Relaxed structures: Fm-3m Al(100) on Fd-3m ZnRh2O4(100)

9 cells of Al(100) on 2 of ZnRh2O4(100), with [01-1] along [001]; the film is strained by +0.8% and +0.8% in the plane and −0.8% along its normal. The learned potential PET-MAD placed the film on the substrate, for up to three pairs of terminations. DFT then relaxed up to 6 Å on each side of the interface, with the rest of the substrate held and the rest of the film rigid, and the same atoms of each slab alone.

The interface (Al54O88Rh44Zn22), relaxed in r2SCAN+rVV10:
208
Lattice="6.0143 6.0143 0 -6.0143 6.0143 0 0 0 48" pbc="T T F"
O 1.665 3.435 6.505
O 1.665 9.45 6.505
Rh 0.313 4.628 6.85
Rh 0.313 10.642 6.85
O -1.186 5.679 6.958
O 4.829 5.679 6.958
Zn 2.68 2.93 7.955
Zn 2.68 8.944 7.955
O 0.009 4.556 8.843
Rh -1.487 5.96 8.829
Rh 4.527 5.96 8.829
O 0.009 10.571 8.843
O -0.006 1.282 8.879
Rh -4.569 5.937 8.875
Rh 1.445 5.937 8.875
O -3.033 7.331 8.917
O -0.006 7.297 8.879
O 2.981 7.331 8.917
O -3.02 4.582 8.977
O 2.994 4.582 8.977
Zn -0.024 2.848 9.962
Zn -0.024 8.862 9.962
O -4.371 6.018 10.932
O -1.635 6.019 10.927
O 1.644 6.018 10.932
O 4.38 6.019 10.927
Rh -3.008 4.51 10.999
Rh 3.007 4.51 10.999
Rh -3.011 7.512 10.988
Rh 3.003 7.512 10.988
O -1.638 3.005 11.083
O 1.618 3.003 11.079
O -1.638 9.019 11.083
O 1.618 9.018 11.079
Zn -0.013 6.014 12.049
Zn 6.002 6.014 12.049
O -3.007 4.395 13.036
O 3.007 4.395 13.036
O -3.007 7.634 13.036
O 3.007 7.634 13.036
Rh -1.504 3.007 13.118
Rh 1.504 3.007 13.118
Rh -1.504 9.021 13.118
Rh 1.504 9.021 13.118
O 0 1.62 13.2
O 0 4.395 13.2
O 0 7.634 13.2
O 0 10.409 13.2
Zn -3.007 6.014 14.181
Zn 3.007 6.014 14.181
Rh 0 1.504 15.245
O -1.388 3.007 15.163
O 1.388 3.007 15.163
Rh 0 4.511 15.245
Rh 0 7.518 15.245
O -1.388 9.021 15.163
O 1.388 9.022 15.163
Rh 0 10.525 15.245
O -4.627 6.014 15.327
O -1.388 6.014 15.327
O 1.388 6.014 15.327
O 4.627 6.014 15.327
Zn -3.007 3.007 16.308
Zn 3.007 3.007 16.308
O 0 1.388 17.289
O 0 4.627 17.289
O 0 7.402 17.289
O 0 10.641 17.289
Rh -4.511 6.014 17.371
Rh -1.504 6.014 17.371
Rh 1.504 6.014 17.371
Rh 4.511 6.014 17.371
O -3.007 4.627 17.453
O 3.007 4.627 17.453
O -3.007 7.402 17.453
O 3.007 7.402 17.453
Zn 0 3.007 18.434
Zn 0 9.021 18.434
O -4.395 6.014 19.415
O -1.62 6.014 19.415
O 1.62 6.014 19.415
O 4.395 6.014 19.415
Rh -3.007 4.511 19.497
Rh 3.007 4.511 19.497
Rh -3.007 7.518 19.497
Rh 3.007 7.518 19.497
O -1.62 3.007 19.579
O 1.62 3.007 19.579
O -1.62 9.022 19.579
O 1.62 9.021 19.579
Zn 0 0 20.561
Zn 0 6.014 20.561
O -3.007 4.395 21.542
O 3.007 4.395 21.542
O -3.007 7.634 21.542
O 3.007 7.634 21.542
Rh -1.504 3.007 21.624
Rh 1.504 3.007 21.624
Rh -1.504 9.021 21.624
Rh 1.504 9.021 21.624
O 0 1.62 21.706
O 0 4.395 21.706
O 0 7.634 21.706
O 0 10.409 21.706
Zn -3.007 6.014 22.687
Zn 3.007 6.014 22.687
O -1.388 3.007 23.668
O 1.388 3.007 23.668
O -1.388 9.021 23.668
O 1.388 9.022 23.668
Rh 0 1.504 23.75
Rh 0 4.511 23.75
O -4.627 6.014 23.832
O -1.388 6.014 23.832
O 1.388 6.014 23.832
O 4.627 6.014 23.832
Rh 0 7.518 23.75
Rh 0 10.525 23.75
Zn -3.008 3.025 24.799
Zn 3.007 3.046 24.815
O 0 1.381 25.788
O -0.006 4.678 25.782
O -0.004 7.424 25.813
O 0.012 10.637 25.803
O 3.006 4.636 25.92
O -3.023 4.659 25.868
Rh -4.507 6.022 25.883
Rh -1.533 6.047 25.861
Rh 1.525 6.027 25.874
Rh 4.509 5.985 25.877
O -3.022 7.444 26.046
O 3.038 7.414 25.981
Zn 0.003 3.022 26.822
Zn -0.069 9.025 26.952
O 4.437 5.949 27.917
O -4.385 6.001 27.918
O -1.698 6.098 27.857
O 1.652 6.068 27.908
O -1.546 3.02 28.014
Rh -2.944 4.511 28.043
Rh 3.129 7.502 27.997
O 1.52 3.064 28.123
Rh -3.081 7.584 28.087
O 1.698 8.955 28.127
O -1.632 9.033 28.223
Rh 2.986 4.547 28.262
Zn -0.051 6.015 28.805
Zn 0.059 11.436 28.894
Al 1.204 3.371 29.862
Al 2.174 9.091 29.915
Rh -1.218 3.93 29.955
Rh -0.288 9.191 29.972
O 3.096 7.379 30.152
O -3.631 7.952 30.317
O -0.824 6.998 30.441
O -0.106 0.597 30.639
Al 2.64 5.616 30.584
Al -1.357 1.905 31.12
Al -0.056 5.598 31.34
Al -2.034 8.065 31.267
Al -0.69 11 31.483
Al -4.573 6.948 31.598
Al -2.674 4.731 31.747
Al 0.758 8.898 32.197
Al 3.289 4.819 33.282
Al 1.278 2.918 33.446
Al 1.259 6.653 33.445
Al 3.219 8.783 33.537
Al -0.787 0.897 33.617
Al -4.807 5.023 33.578
Al -2.654 6.919 33.565
Al -0.83 4.835 33.718
Al -2.748 8.918 35.434
Al 1.169 8.894 35.39
Al -0.78 2.859 35.516
Al -2.825 4.858 35.525
Al 1.238 4.858 35.512
Al 3.195 6.847 35.469
Al -4.768 6.915 35.492
Al -0.747 6.899 35.497
Al -0.824 10.857 35.464
Al -0.789 0.861 37.445
Al -2.794 2.866 37.445
Al 1.215 2.866 37.445
Al -4.799 4.871 37.445
Al -0.789 4.871 37.445
Al 3.22 4.871 37.445
Al -2.794 6.875 37.445
Al 1.215 6.876 37.445
Al -0.789 8.88 37.445
Al -0.789 2.865 39.446
Al -2.794 4.87 39.446
Al 1.216 4.87 39.446
Al -4.799 6.874 39.446
Al -0.789 6.874 39.446
Al 3.22 6.874 39.446
Al -2.794 8.879 39.446
Al 1.216 8.879 39.446
Al -0.789 10.884 39.446
Al -0.788 0.859 41.463
Al -2.793 2.864 41.463
Al 1.217 2.864 41.463
Al -4.798 4.869 41.463
Al -0.788 4.869 41.463
Al 3.221 4.869 41.463
Al -2.793 6.873 41.463
Al 1.217 6.873 41.463
Al -0.788 8.878 41.463

The strained slab of Fm-3m Al(100) alone (Al54), relaxed in r2SCAN+rVV10:
54
Lattice="6.0143 6.0143 0 -6.0143 6.0143 0 0 0 24" pbc="T T F"
Al -0.761 2.867 7.113
Al -2.765 4.871 7.113
Al 1.244 4.871 7.113
Al -4.77 6.876 7.113
Al -0.761 6.876 7.113
Al 3.249 6.876 7.113
Al -2.765 8.881 7.113
Al 1.244 8.881 7.113
Al -0.761 10.886 7.113
Al -0.761 0.862 9.054
Al -2.766 2.867 9.054
Al 1.244 2.866 9.054
Al -4.77 4.871 9.054
Al -0.761 4.871 9.054
Al 3.249 4.871 9.054
Al -2.766 6.876 9.054
Al 1.244 6.876 9.054
Al -0.761 8.881 9.054
Al -0.761 2.867 10.964
Al -2.766 4.871 10.964
Al 1.244 4.871 10.964
Al -4.771 6.876 10.964
Al -0.761 6.876 10.964
Al 3.249 6.876 10.964
Al -2.766 8.881 10.964
Al 1.244 8.881 10.964
Al -0.761 10.886 10.964
Al -0.761 0.862 13.004
Al -2.766 2.867 13.004
Al 1.243 2.867 13.004
Al -4.771 4.872 13.004
Al -0.761 4.872 13.004
Al 3.248 4.872 13.004
Al -2.766 6.876 13.004
Al 1.243 6.876 13.004
Al -0.761 8.881 13.004
Al -0.761 2.866 15.004
Al -2.766 4.871 15.004
Al 1.244 4.871 15.004
Al -4.771 6.875 15.004
Al -0.761 6.875 15.004
Al 3.249 6.875 15.004
Al -2.766 8.88 15.004
Al 1.244 8.88 15.004
Al -0.761 10.885 15.004
Al -0.76 0.86 17.021
Al -2.765 2.865 17.021
Al 1.245 2.865 17.021
Al -4.769 4.869 17.021
Al -0.76 4.869 17.021
Al 3.25 4.869 17.021
Al -2.765 6.874 17.021
Al 1.245 6.874 17.021
Al -0.76 8.879 17.021
